Relaxed point defects in LiCu4BeMg9Al5Te20 (I-4)

Each is one defect in a periodic cell, named by the atoms that it adds and removes. Nearby atoms may have rearranged, and its site needn't be the most stable one. Unless it was free, the lattice is the bulk crystal's, which may come from another functional.

Al in place of one Mg atom (Al21Be4Cu16Li4Mg35Te80, charge +1), relaxed in r2SCAN+rVV10:
160
Lattice="0 13.8909 -12.3159 13.8909 0 -12.3159 -13.8909 0 -12.3159" pbc="T T T"
Te 0.56 11.852 -32.132
Cu 1.434 9.792 -30.828
Cu -4.127 12.463 -30.769
Be -0.016 13.881 -30.792
Te -2.066 13.325 -29.446
Te -0.508 8.949 -29.323
Te 3.412 10.417 -29.29
Te -6.151 11.693 -29.282
Mg -1.389 11.128 -27.841
Al 2.74 12.468 -27.816
Al 0.007 6.941 -27.707
Mg 6.946 13.885 -27.714
Mg 4.187 8.342 -27.59
Al -5.561 9.642 -27.619
Te -3.515 10.375 -26.174
Te 0.74 11.879 -26.241
Te -9.098 13 -26.208
Te 4.771 12.998 -26.217
Te -2.006 6.427 -26.096
Te 2.014 7.468 -26.089
Te 6.396 8.982 -25.982
Cu -8.373 11.036 -24.656
Cu 5.519 11.039 -24.68
Mg -1.314 4.183 -24.63
Cu 2.863 5.539 -24.571
Be 6.949 6.959 -24.63
Cu -2.875 8.386 -24.624
Mg 1.299 9.706 -24.64
Mg -4.196 12.58 -24.627
Mg 9.719 12.576 -24.643
Te 4.926 6.426 -23.253
Te -4.916 7.503 -23.291
Te 8.972 7.514 -23.271
Te -6.429 11.885 -23.165
Te 7.468 11.87 -23.175
Te -3.537 3.475 -23.124
Te -0.912 9.118 -23.068
Te -10.355 10.416 -23.124
Te 3.533 10.435 -23.137
Te 2.012 0.74 -23.027
Te 0.892 4.773 -23.047
Te -2.018 13.144 -23.029
Te 11.883 13.143 -23.028
Mg 5.551 4.184 -21.672
Al -4.198 5.534 -21.654
Mg -5.559 9.702 -21.674
Mg 8.374 9.727 -21.667
Mg -0.022 6.943 -21.569
Al -9.689 8.36 -21.649
Al 4.156 8.393 -21.649
Al 6.992 13.865 -21.551
Al 1.414 2.738 -21.453
Al -1.439 11.14 -21.461
Al 12.489 11.149 -21.455
Mg -2.742 1.397 -21.438
Mg -11.129 12.5 -21.426
Mg 2.724 12.473 -21.415
Te -6.201 4.94 -20.086
Te 7.685 4.959 -20.083
Te -11.715 7.825 -20.052
Te 2.157 7.831 -20.05
Te -7.693 8.959 -20.081
Te 3.47 3.399 -19.979
Te -2.172 6.056 -20.049
Te 6.169 9.071 -20.012
Te -3.479 10.481 -19.972
Te 10.437 10.478 -19.963
Te -4.93 0.537 -19.928
Te 4.961 13.292 -19.873
Te -8.955 13.368 -19.934
Te -0.557 2.032 -19.814
Te 0.531 11.86 -19.813
Mg -5.628 2.788 -18.468
Mg 8.248 2.771 -18.475
Cu -1.429 4.092 -18.509
Mg -11.121 5.615 -18.477
Mg 2.75 5.608 -18.474
Li -6.936 6.953 -18.468
Li 6.939 6.965 -18.459
Mg 11.155 8.247 -18.474
Mg -2.738 8.269 -18.472
Cu 1.455 9.811 -18.53
Mg -8.259 11.129 -18.474
Al 5.611 11.144 -18.471
Cu 4.08 1.417 -18.437
Cu -4.098 12.469 -18.442
Te 2.018 0.546 -17.129
Te -2.042 13.337 -17.127
Te -3.408 3.478 -16.964
Te 10.478 3.469 -16.976
Te -13.367 4.939 -17.015
Te 0.513 4.935 -17.006
Te -0.48 8.964 -17.013
Te 3.486 10.455 -17.036
Te -7.836 2.19 -16.896
Te 6.045 2.161 -16.897
Te -8.958 6.204 -16.868
Te 4.93 6.176 -16.875
Te -4.911 7.697 -16.866
Te 8.968 7.672 -16.872
Te -6.052 11.719 -16.896
Al -2.748 1.418 -15.498
Al 11.139 1.419 -15.494
Mg -12.501 2.783 -15.5
Mg 1.387 2.75 -15.517
Mg -1.39 11.135 -15.526
Al 2.776 12.528 -15.503
Mg -6.963 0.03 -15.405
Al 0.004 6.946 -15.395
Al -8.37 4.219 -15.285
Al 5.528 4.178 -15.287
Mg 9.706 5.529 -15.255
Mg -4.184 5.561 -15.263
Mg 4.208 8.304 -15.283
Al -5.52 9.694 -15.299
Te 0.789 11.852 -13.964
Te -4.785 0.881 -13.912
Te 9.11 0.891 -13.891
Te -0.753 2.01 -13.921
Te 13.143 2.01 -13.924
Te 3.467 3.533 -13.814
Te -10.414 3.553 -13.799
Te -2.001 6.434 -13.773
Te 2.019 7.476 -13.791
Te -3.465 10.355 -13.822
Te -6.394 4.919 -13.655
Te 6.375 8.973 -13.653
Te 7.493 4.894 -13.647
Cu -5.526 2.848 -12.362
Li 0.011 0.001 -12.305
Mg -9.707 1.324 -12.307
Mg 4.184 1.307 -12.323
Cu 8.363 2.838 -12.33
Mg -1.312 4.186 -12.316
Cu 2.855 5.525 -12.286
Be 6.942 6.93 -12.306
Cu -2.857 8.377 -12.275
Mg 1.322 9.702 -12.308
Li 0.014 13.87 -12.336
Te 4.908 6.385 -10.965
Te -7.465 2.009 -10.852
Te 6.413 1.977 -10.823
Te -3.543 3.474 -10.826
Te 2.038 0.734 -10.683
Te 0.899 4.769 -10.738
Te -0.89 9.117 -10.738
Mg 5.554 4.185 -9.356
Al -4.196 5.526 -9.34
Al -6.952 0.002 -9.232
Mg 0.009 6.944 -9.242
Mg -2.77 1.393 -9.119
Al 1.417 2.744 -9.131
Te 3.487 3.373 -7.655
Te -2.163 6.046 -7.745
Te -4.945 0.527 -7.62
Te -0.561 2.035 -7.506
Be -0.018 0.007 -6.157
Cu -1.426 4.091 -6.191
Cu 4.1 1.4 -6.103
Te 2.023 0.575 -4.816

Mg in place of one Li atom (Al20Be4Cu16Li3Mg37Te80, charge +1), relaxed in r2SCAN+rVV10:
160
Lattice="0 13.8909 -12.3159 13.8909 0 -12.3159 -13.8909 0 -12.3159" pbc="T T T"
Te 0.562 11.861 -32.132
Cu 1.428 9.797 -30.823
Cu -4.087 12.466 -30.753
Te -2.034 13.34 -29.446
Te -0.521 8.957 -29.329
Te 3.409 10.42 -29.289
Te -6.049 11.718 -29.214
Mg -1.395 11.135 -27.833
Al 2.743 12.47 -27.808
Al 0.004 6.955 -27.71
Mg 6.929 13.888 -27.719
Mg 4.183 8.338 -27.586
Al -5.522 9.692 -27.61
Te 0.743 11.878 -26.244
Te -9.111 12.991 -26.208
Te 4.773 12.995 -26.211
Te -2.011 6.434 -26.104
Te 2.005 7.47 -26.091
Te -3.474 10.359 -26.134
Te 6.384 8.979 -25.973
Cu -8.36 11.032 -24.669
Cu 5.512 11.035 -24.667
Mg 9.646 12.559 -24.672
Mg 0 0.003 -24.631
Mg -1.332 4.242 -24.596
Cu 2.859 5.533 -24.597
Cu -2.855 8.378 -24.599
Mg 1.308 9.712 -24.631
Mg -4.179 12.582 -24.634
Te 4.913 6.397 -23.287
Te -4.912 7.506 -23.295
Te 8.977 7.494 -23.287
Te -6.423 11.887 -23.174
Te 7.456 11.878 -23.161
Te -3.544 3.474 -23.138
Te 0.9 4.779 -23.059
Te -0.896 9.118 -23.053
Te -10.346 10.417 -23.138
Te 3.532 10.416 -23.132
Te 2.083 0.764 -22.992
Te -2.013 13.149 -23.022
Te 11.809 13.129 -22.991
Mg 5.558 4.197 -21.679
Al -4.207 5.541 -21.656
Al -9.683 8.351 -21.655
Al 4.199 8.368 -21.654
Mg -5.553 9.708 -21.681
Mg 8.333 9.694 -21.678
Al -6.935 13.889 -21.556
Mg -0.003 6.96 -21.546
Al -1.421 11.149 -21.457
Mg -2.784 1.446 -21.394
Al 1.397 2.793 -21.42
Al 12.496 11.099 -21.419
Mg -11.104 12.446 -21.395
Mg 2.758 12.497 -21.433
Te -6.2 4.93 -20.087
Te 7.694 4.932 -20.082
Te -2.172 6.049 -20.059
Te -11.719 7.843 -20.06
Te 2.171 7.841 -20.052
Te -7.69 8.961 -20.085
Te 6.197 8.96 -20.081
Te 3.475 3.405 -19.979
Te -3.471 10.482 -19.977
Te 10.417 10.487 -19.98
Te -4.942 0.511 -19.939
Te -8.947 13.381 -19.939
Te 4.935 13.37 -19.937
Te -0.559 2.031 -19.816
Te 0.552 11.856 -19.82
Be 0.001 0 -18.465
Mg -5.632 2.763 -18.473
Mg 8.254 2.76 -18.477
Cu -1.428 4.095 -18.508
Mg -11.128 5.634 -18.478
Mg 2.76 5.637 -18.471
Li -6.945 6.945 -18.476
Li 6.946 6.945 -18.474
Mg -2.761 8.258 -18.478
Mg 11.131 8.255 -18.472
Cu 1.426 9.804 -18.512
Mg -8.258 11.129 -18.473
Mg 5.636 11.131 -18.476
Cu 4.089 1.427 -18.436
Cu -4.096 12.462 -18.443
Te 2.035 0.552 -17.129
Te -2.03 13.33 -17.136
Te -3.408 3.471 -16.973
Te 10.487 3.473 -16.97
Te -13.38 4.943 -17.013
Te 0.52 4.935 -17.012
Te -0.511 8.949 -17.011
Te 3.403 10.417 -16.968
Te -7.841 2.172 -16.891
Te 6.051 2.174 -16.896
Te -8.961 6.201 -16.865
Te 4.931 6.198 -16.866
Te -4.929 7.69 -16.866
Te 8.96 7.693 -16.867
Te -6.049 11.718 -16.89
Mg -12.442 2.787 -15.559
Mg -1.447 11.106 -15.555
Al -2.741 1.421 -15.492
Al 11.099 1.394 -15.531
Mg 1.395 2.758 -15.516
Al 2.793 12.497 -15.53
Mg -6.929 0.003 -15.405
Al -0.003 6.937 -15.393
Al -8.349 4.208 -15.295
Al 5.522 4.2 -15.293
Mg -4.182 5.553 -15.269
Mg 9.696 5.557 -15.271
Mg 4.196 8.333 -15.269
Al -5.54 9.682 -15.295
Te 13.132 2.082 -13.962
Te 0.762 11.812 -13.958
Te -4.773 0.896 -13.897
Te 9.112 0.9 -13.893
Te -0.741 2.014 -13.927
Te -10.416 3.547 -13.813
Te 3.474 3.533 -13.818
Te -2.004 6.422 -13.775
Te 2.012 7.457 -13.786
Te -3.474 10.346 -13.811
Te -6.384 4.913 -13.656
Te 7.496 4.912 -13.663
Te 6.397 8.978 -13.663
Mg -9.645 1.333 -12.359
Cu -5.512 2.856 -12.351
Cu 8.36 2.859 -12.353
Li 0 0 -12.316
Mg 4.179 1.309 -12.318
Mg -1.307 4.179 -12.315
Cu 2.856 5.514 -12.282
Be -6.945 6.946 -12.317
Be 6.947 6.945 -12.318
Cu -2.86 8.359 -12.28
Mg 1.331 9.649 -12.277
Te 4.913 6.386 -10.978
Te 6.423 2.003 -10.859
Te -7.456 2.013 -10.846
Te -3.531 3.474 -10.815
Te 2.014 0.743 -10.707
Te 0.897 4.773 -10.737
Te -0.901 9.11 -10.74
Mg 5.553 4.183 -9.366
Al -4.199 5.522 -9.339
Al 6.937 0.003 -9.24
Mg 0.003 6.929 -9.229
Mg -2.756 1.395 -9.117
Al 1.422 2.742 -9.141
Te 3.471 3.41 -7.661
Te -2.173 6.05 -7.735
Te -4.933 0.521 -7.62
Te -0.551 2.035 -7.504
Be 0.001 0 -6.171
Cu -1.427 4.088 -6.198
Cu 4.096 1.429 -6.127
Te 2.03 0.56 -4.819

Li in place of one Be atom (Al20Be3Cu16Li5Mg36Te80, charge -1), relaxed in r2SCAN+rVV10:
160
Lattice="0 13.8909 -12.3159 13.8909 0 -12.3159 -13.8909 0 -12.3159" pbc="T T T"
Te 0.6 11.689 -32.229
Cu 1.453 9.71 -30.839
Cu -4.179 12.439 -30.74
Te -2.198 13.294 -29.354
Te -0.515 8.966 -29.317
Te 3.406 10.428 -29.283
Te -6.126 11.695 -29.198
Mg -1.401 11.16 -27.813
Al 2.809 12.513 -27.791
Al -0.002 6.96 -27.714
Mg 4.192 8.358 -27.602
Al -5.533 9.686 -27.606
Te 0.779 11.887 -26.249
Te -9.129 13.003 -26.203
Te 4.834 12.972 -26.164
Te -2.004 6.427 -26.094
Te 2.014 7.488 -26.114
Te -3.487 10.343 -26.118
Te 6.392 8.974 -25.972
Cu -8.365 11.034 -24.676
Li 0 0 -24.617
Mg -1.308 4.195 -24.621
Cu 2.875 5.548 -24.631
Cu -2.857 8.367 -24.588
Mg 1.319 9.724 -24.644
Cu 5.546 11.016 -24.633
Mg -4.194 12.583 -24.642
Mg 9.723 12.572 -24.619
Te 4.917 6.392 -23.291
Te -4.921 7.506 -23.283
Te 8.974 7.499 -23.292
Te -6.426 11.887 -23.169
Te -3.548 3.487 -23.146
Te 0.919 4.834 -23.099
Te -0.888 9.13 -23.06
Te -10.341 10.403 -23.147
Te 3.54 10.41 -23.123
Te 7.487 11.876 -23.149
Te 2.005 0.779 -23.014
Te 11.886 13.112 -23.014
Te -2.018 13.151 -23.03
Mg 5.533 4.192 -21.662
Al -4.206 5.533 -21.657
Al -9.685 8.358 -21.657
Al 4.196 8.353 -21.652
Mg -5.561 9.709 -21.674
Mg 8.358 9.699 -21.661
Mg -0.001 6.957 -21.563
Mg -2.732 1.401 -21.451
Al 1.379 2.809 -21.472
Al 12.512 11.082 -21.472
Al -1.421 11.154 -21.459
Mg -11.157 12.488 -21.453
Al -6.959 13.888 -21.549
Mg 2.763 12.496 -21.432
Te -6.197 4.925 -20.077
Te 7.693 4.938 -20.088
Te -2.197 6.128 -20.066
Te -11.694 7.764 -20.066
Te -7.694 8.966 -20.077
Te 6.198 8.952 -20.088
Te 3.463 3.407 -19.98
Te 2.169 7.83 -20.049
Te -3.48 10.51 -19.981
Te 10.428 10.485 -19.98
Te -4.924 0.515 -19.946
Te -0.599 2.202 -19.911
Te -8.966 13.377 -19.947
Te 4.943 13.362 -19.941
Te 0.553 11.858 -19.822
Li 0.005 0 -18.478
Mg -5.61 2.751 -18.474
Mg 8.298 2.781 -18.48
Cu -1.454 4.183 -18.523
Mg -11.11 5.594 -18.466
Mg 2.751 5.611 -18.473
Li -6.945 6.945 -18.477
Li 6.946 6.945 -18.47
Mg -2.781 8.298 -18.467
Mg 11.139 8.281 -18.473
Cu 1.411 9.793 -18.514
Mg -8.281 11.14 -18.475
Mg 5.594 11.11 -18.481
Cu 4.183 1.455 -18.425
Cu -4.099 12.482 -18.434
Te -2.032 13.339 -17.124
Te 2.202 0.599 -17.036
Te -3.406 3.463 -16.968
Te 10.51 3.48 -16.965
Te -13.362 4.944 -17.006
Te 0.515 4.925 -17.001
Te -0.529 8.948 -17.006
Te 3.382 10.411 -16.966
Te -7.829 2.169 -16.898
Te 6.128 2.197 -16.881
Te -8.953 6.199 -16.86
Te 4.925 6.197 -16.869
Te -4.938 7.693 -16.859
Te 8.966 7.694 -16.869
Te -6.061 11.722 -16.899
Al -2.807 1.379 -15.476
Al 11.154 1.421 -15.488
Mg 1.402 2.733 -15.496
Mg -12.497 2.763 -15.515
Mg -1.394 11.128 -15.515
Al 2.738 12.47 -15.488
Mg -6.956 -0.001 -15.384
Mg 6.957 0.001 -15.384
Al 0.003 6.931 -15.399
Al -8.353 4.197 -15.295
Al 5.533 4.206 -15.29
Mg -4.192 5.533 -15.286
Mg 9.71 5.561 -15.273
Mg 4.182 8.331 -15.273
Al -5.538 9.695 -15.295
Te 9.13 0.888 -13.887
Te -0.777 2.004 -13.933
Te 13.151 2.018 -13.917
Te 0.74 11.873 -13.917
Te -4.832 0.919 -13.849
Te -10.41 3.54 -13.825
Te 3.488 3.549 -13.801
Te -2.014 6.404 -13.798
Te 2.005 7.465 -13.778
Te -3.482 10.352 -13.825
Te -6.392 4.918 -13.656
Te 7.506 4.921 -13.664
Te 6.386 8.97 -13.665
Cu 8.366 2.858 -12.359
Li 0.001 0 -12.329
Mg -9.723 1.32 -12.303
Mg 4.195 1.309 -12.326
Cu -5.545 2.876 -12.318
Mg -1.319 4.168 -12.329
Cu 2.858 5.526 -12.272
Be -6.945 6.946 -12.316
Be 6.946 6.945 -12.316
Cu -2.876 8.345 -12.316
Mg 1.308 9.696 -12.305
Te 4.921 6.385 -10.967
Te 6.428 2.003 -10.853
Te -7.486 2.014 -10.834
Te -3.539 3.482 -10.807
Te -0.919 9.057 -10.783
Te 2.019 0.74 -10.714
Te 0.889 4.761 -10.744
Mg 5.561 4.181 -9.358
Al -4.196 5.538 -9.337
Al 6.96 0.002 -9.232
Mg 0.001 6.934 -9.247
Mg -2.762 1.395 -9.116
Al 1.422 2.737 -9.143
Te 3.48 3.382 -7.665
Te -2.169 6.061 -7.733
Te -4.942 0.529 -7.625
Te -0.552 2.033 -7.506
Be 0.001 0 -6.157
Cu -1.411 4.1 -6.198
Cu 4.099 1.411 -6.118
Te 2.033 0.553 -4.809

Cu in place of one Be atom (Al20Be3Cu17Li4Mg36Te80, charge -1), relaxed in r2SCAN+rVV10:
160
Lattice="0 13.8909 -12.3159 13.8909 0 -12.3159 -13.8909 0 -12.3159" pbc="T T T"
Te 0.581 11.777 -32.171
Cu 1.435 9.76 -30.837
Cu -4.129 12.457 -30.738
Te -2.109 13.316 -29.412
Te -0.517 8.961 -29.323
Te 3.403 10.423 -29.282
Te -6.092 11.708 -29.209
Mg -1.396 11.169 -27.839
Al 2.78 12.518 -27.817
Al -0.004 6.964 -27.713
Mg -6.947 13.889 -27.704
Mg 4.186 8.359 -27.598
Al -5.53 9.697 -27.609
Te 0.771 11.884 -26.248
Te -9.122 13.004 -26.207
Te 4.81 12.979 -26.183
Te -2.007 6.425 -26.094
Te 2.013 7.48 -26.108
Te -3.477 10.349 -26.126
Te 6.393 8.976 -25.976
Cu -8.369 11.037 -24.671
Li 0.001 0 -24.624
Mg -1.31 4.193 -24.622
Cu 2.868 5.539 -24.616
Be -6.945 6.946 -24.63
Cu -2.855 8.37 -24.592
Mg 1.316 9.722 -24.645
Cu 5.537 11.024 -24.648
Mg -4.193 12.582 -24.641
Mg 9.721 12.575 -24.618
Te 4.917 6.392 -23.287
Te -4.916 7.502 -23.283
Te 8.977 7.501 -23.286
Te -6.424 11.884 -23.169
Te 7.478 11.879 -23.155
Te -3.543 3.477 -23.137
Te 0.913 4.812 -23.079
Te -0.887 9.124 -23.056
Te -10.347 10.413 -23.138
Te 3.539 10.413 -23.128
Te 2.008 0.774 -23.018
Te 11.884 13.118 -23.016
Te -2.02 13.151 -23.024
Mg 5.533 4.185 -21.665
Al -4.194 5.53 -21.654
Al -9.696 8.362 -21.653
Al 4.202 8.36 -21.654
Mg -5.559 9.706 -21.674
Mg 8.36 9.706 -21.664
Mg -0.002 6.95 -21.558
Al -6.962 13.887 -21.55
Al -1.419 11.15 -21.457
Mg -2.722 1.394 -21.426
Al 1.376 2.781 -21.446
Al 12.519 11.111 -21.446
Mg -11.165 12.498 -21.428
Mg 2.766 12.496 -21.43
Te -6.194 4.93 -20.081
Te 7.691 4.932 -20.09
Te -2.183 6.095 -20.055
Te -11.708 7.798 -20.055
Te 2.173 7.832 -20.054
Te -7.696 8.963 -20.079
Te 6.203 8.96 -20.088
Te 3.471 3.403 -19.979
Te -3.473 10.492 -19.978
Te 10.424 10.489 -19.981
Te -4.929 0.517 -19.94
Te -0.575 2.116 -19.856
Te -8.958 13.377 -19.942
Te 4.947 13.37 -19.94
Te 0.555 11.857 -19.818
Cu 0.008 0.001 -18.483
Mg -5.609 2.755 -18.471
Mg 8.272 2.769 -18.478
Cu -1.435 4.133 -18.525
Mg -11.123 5.621 -18.469
Mg 2.755 5.61 -18.478
Li -6.945 6.946 -18.473
Li 6.946 6.945 -18.474
Mg -2.768 8.272 -18.471
Mg 11.136 8.282 -18.477
Cu 1.421 9.794 -18.511
Mg -8.282 11.138 -18.47
Mg 5.621 11.123 -18.478
Cu 4.135 1.437 -18.421
Cu -4.097 12.47 -18.438
Te 2.115 0.576 -17.095
Te -2.034 13.337 -17.129
Te -3.402 3.468 -16.969
Te 10.491 3.474 -16.97
Te -13.369 4.946 -17.007
Te 0.516 4.931 -17.008
Te -0.522 8.945 -17.008
Te 3.401 10.417 -16.971
Te -7.831 2.172 -16.894
Te 6.096 2.185 -16.89
Te -8.959 6.202 -16.859
Te 4.929 6.195 -16.867
Te -4.931 7.69 -16.86
Te 8.962 7.697 -16.867
Te -6.059 11.72 -16.895
Al -2.775 1.374 -15.503
Al 11.15 1.42 -15.491
Mg 1.397 2.724 -15.524
Mg -12.495 2.766 -15.518
Mg -1.395 11.126 -15.519
Al 2.744 12.472 -15.491
Mg 6.949 0.003 -15.388
Al 0.005 6.927 -15.398
Al -8.359 4.201 -15.293
Al 5.531 4.196 -15.292
Mg -4.184 5.532 -15.284
Mg 9.705 5.559 -15.272
Mg 4.187 8.333 -15.273
Al -5.53 9.691 -15.294
Te -4.808 0.913 -13.87
Te 9.124 0.888 -13.892
Te -0.767 2.009 -13.932
Te 13.151 2.02 -13.923
Te 0.742 11.872 -13.924
Te -10.412 3.54 -13.82
Te 3.478 3.544 -13.811
Te -2.012 6.412 -13.793
Te 2.008 7.466 -13.778
Te -3.477 10.353 -13.82
Te -6.39 4.917 -13.66
Te 7.502 4.917 -13.661
Te 6.39 8.976 -13.663
Cu 8.37 2.855 -12.355
Li 0.001 0.001 -12.324
Mg -9.72 1.317 -12.303
Mg 4.193 1.311 -12.325
Cu -5.536 2.867 -12.334
Mg -1.315 4.169 -12.331
Cu 2.855 5.522 -12.276
Be -6.943 6.946 -12.315
Cu -2.867 8.354 -12.301
Mg 1.31 9.698 -12.306
Te 4.915 6.391 -10.967
Te 6.425 2.007 -10.854
Te -7.478 2.013 -10.841
Te -3.538 3.478 -10.813
Te -0.913 9.079 -10.764
Te 2.02 0.742 -10.708
Te 0.888 4.767 -10.74
Mg 5.559 4.186 -9.359
Al -4.198 5.531 -9.339
Al 6.966 0.005 -9.233
Mg 0.003 6.942 -9.242
Mg -2.765 1.397 -9.114
Al 1.42 2.743 -9.141
Te 3.474 3.401 -7.661
Te -2.172 6.06 -7.736
Te -4.945 0.523 -7.623
Te -0.554 2.036 -7.503
Be 0.001 0.001 -6.158
Cu -1.421 4.098 -6.194
Cu 4.098 1.422 -6.122
Te 2.036 0.555 -4.813

One Cu vacancy (Al20Be4Cu15Li4Mg36Te80, charge -1), relaxed in r2SCAN+rVV10:
159
Lattice="0 13.8909 -12.3159 13.8909 0 -12.3159 -13.8909 0 -12.3159" pbc="T T T"
Te 0.565 11.86 -32.138
Cu 1.428 9.798 -30.827
Be 0.001 13.885 -30.789
Cu -4.102 12.458 -30.742
Te -2.035 13.333 -29.444
Te -0.518 8.954 -29.324
Te 3.416 10.418 -29.29
Te -6.05 11.707 -29.19
Mg -1.41 11.127 -27.825
Al 2.747 12.469 -27.813
Al -0.003 6.943 -27.712
Mg -7.007 13.858 -27.676
Mg 4.188 8.335 -27.59
Al -5.557 9.653 -27.58
Te 0.746 11.871 -26.242
Te -9.124 12.915 -26.184
Te 4.777 12.998 -26.211
Te -2.008 6.424 -26.093
Te 2.007 7.463 -26.096
Te -3.482 10.359 -26.132
Te 6.395 8.975 -25.978
Te -7.47 9.022 -25.911
Cu 5.522 11.035 -24.666
Mg -1.314 4.183 -24.631
Cu 2.856 5.513 -24.598
Cu -2.861 8.376 -24.596
Mg 1.311 9.701 -24.628
Mg -4.248 12.551 -24.582
Mg 9.714 12.574 -24.63
Li -13.872 13.885 -24.627
Li -0.005 13.887 -24.63
Te 4.915 6.384 -23.286
Te -4.918 7.508 -23.284
Te 8.983 7.495 -23.287
Te -10.269 10.438 -23.18
Te -6.53 11.891 -23.221
Te 7.47 11.882 -23.167
Te -3.534 3.475 -23.123
Te 0.895 4.767 -23.05
Te 3.537 10.414 -23.128
Te 2.04 0.736 -23.018
Te -0.892 9.11 -23.047
Te -2.024 13.133 -23.032
Te 11.88 13.147 -23.018
Mg 5.556 4.166 -21.684
Al -4.203 5.543 -21.659
Al -9.715 8.411 -21.682
Al 4.205 8.357 -21.651
Mg 8.343 9.7 -21.672
Mg -5.595 9.77 -21.727
Mg 0.003 6.939 -21.55
Al -6.911 13.852 -21.573
Al 1.431 2.729 -21.457
Mg -11.104 12.434 -21.462
Mg -2.757 1.394 -21.423
Al -1.427 11.143 -21.45
Al 12.482 11.142 -21.447
Mg 2.759 12.495 -21.424
Te -6.195 4.926 -20.081
Te 7.691 4.929 -20.085
Te -2.17 6.05 -20.051
Te -11.72 7.832 -20.05
Te 2.174 7.836 -20.052
Te -7.695 8.955 -20.093
Te 6.201 8.962 -20.079
Te 3.474 3.412 -19.971
Te -3.489 10.474 -19.99
Te 10.422 10.482 -19.974
Te -4.938 0.517 -19.933
Te -8.944 13.374 -19.948
Te 4.941 13.362 -19.931
Te -0.547 2.032 -19.817
Te 0.551 11.852 -19.82
Mg -5.634 2.758 -18.468
Mg 8.261 2.76 -18.471
Cu -1.423 4.089 -18.505
Mg -11.129 5.634 -18.479
Mg 2.77 5.633 -18.464
Li 6.943 6.941 -18.466
Li -6.946 6.952 -18.481
Mg -2.76 8.266 -18.482
Mg 11.134 8.257 -18.475
Cu 1.436 9.801 -18.501
Mg -8.258 11.13 -18.498
Cu 4.097 1.417 -18.447
Mg 5.633 11.126 -18.446
Cu -4.09 12.46 -18.445
Te 2.036 0.553 -17.129
Te -2.031 13.329 -17.13
Te -3.408 3.465 -16.968
Te 10.486 3.469 -16.968
Te -13.365 4.935 -17.008
Te 0.524 4.941 -17.006
Te -0.519 8.949 -17.015
Te 3.407 10.421 -16.957
Te -7.834 2.161 -16.89
Te 6.052 2.173 -16.893
Te -8.958 6.194 -16.864
Te -4.925 7.689 -16.865
Te 8.974 7.685 -16.874
Te -6.056 11.717 -16.898
Te 4.925 6.216 -16.845
Al -2.765 1.403 -15.486
Al 11.153 1.412 -15.498
Mg -12.485 2.754 -15.517
Mg 1.39 2.756 -15.516
Mg -1.37 11.132 -15.511
Al 2.78 12.507 -15.481
Mg 6.947 0 -15.399
Al 0.021 6.956 -15.386
Al -8.364 4.189 -15.295
Al 5.531 4.206 -15.294
Mg -4.178 5.55 -15.269
Mg 9.701 5.554 -15.273
Al -5.524 9.693 -15.297
Mg 4.253 8.377 -15.213
Te -4.791 0.869 -13.896
Te 9.122 0.886 -13.898
Te -0.753 2.012 -13.926
Te 13.15 2.013 -13.924
Te 0.757 11.873 -13.929
Te -10.408 3.524 -13.808
Te 3.473 3.539 -13.819
Te -1.998 6.427 -13.78
Te 2.018 7.49 -13.773
Te -3.468 10.354 -13.821
Te -6.386 4.906 -13.665
Te 7.506 4.894 -13.661
Mg -9.681 1.253 -12.36
Cu -5.528 2.836 -12.355
Be 6.95 6.96 -12.36
Mg 4.186 1.319 -12.318
Cu 8.376 2.845 -12.348
Mg -1.312 4.184 -12.314
Cu 2.863 5.536 -12.284
Be -6.941 6.937 -12.317
Cu -2.848 8.372 -12.279
Mg 1.369 9.738 -12.263
Te 4.918 6.405 -10.969
Te -7.471 1.996 -10.85
Te 6.426 2.007 -10.848
Te -3.539 3.467 -10.821
Te 2.017 0.745 -10.706
Te 0.898 4.777 -10.74
Te -0.887 9.121 -10.74
Mg 5.552 4.207 -9.371
Al -4.196 5.518 -9.338
Al 6.944 -0.001 -9.232
Mg 0.007 6.953 -9.238
Mg -2.761 1.382 -9.118
Al 1.419 2.75 -9.137
Te 3.477 3.41 -7.665
Te -2.165 6.051 -7.742
Te -4.931 0.529 -7.611
Te -0.557 2.033 -7.51
Be 0.001 0 -6.162
Cu -1.423 4.091 -6.193
Cu 4.093 1.427 -6.123
Te 2.026 0.56 -4.824
